Relaxed surfaces of AlZnPS (Pca21)

Miller indices refer to the conventional cell with roughly a = 6.6 Å, b = 7.7 Å, c = 6.3 Å. A slab's termination, or an adsorbate's site, needn't be the most stable one. Unless it was free, the lattice is the bulk crystal's, which may come from another functional.

A (010) slab (8 Al, 8 P, 8 S and 8 Zn atoms), relaxed in r2SCAN:
32
Lattice="6.3059 0 0 0 6.6464 0 0 0 27.3432" pbc="T T F"
S 2.424 0.503 6.9
S 5.577 2.821 6.9
Zn 0.237 0.824 7.455
Zn 3.39 2.499 7.455
Al 6.233 3.841 8.84
Al 3.08 6.128 8.84
P 2.288 3.915 8.889
P 5.441 6.054 8.889
Al 6.231 0.529 10.812
P 2.286 0.578 10.787
P 5.439 2.745 10.787
Al 3.079 2.794 10.812
Zn 6.303 3.861 12.632
Zn 3.15 6.109 12.632
S 2.377 3.861 12.736
S 5.53 6.108 12.736
S 2.377 0.538 14.607
S 5.53 2.785 14.607
Zn 6.303 0.538 14.711
Zn 3.15 2.786 14.711
Al 6.231 3.852 16.531
Al 3.079 6.118 16.531
P 2.286 3.902 16.556
P 5.439 6.068 16.556
Al 6.233 0.518 18.503
P 2.288 0.592 18.454
P 5.441 2.731 18.454
Al 3.08 2.805 18.503
Zn 0.237 4.147 19.888
Zn 3.39 5.822 19.888
S 2.424 3.826 20.443
S 5.577 6.144 20.443
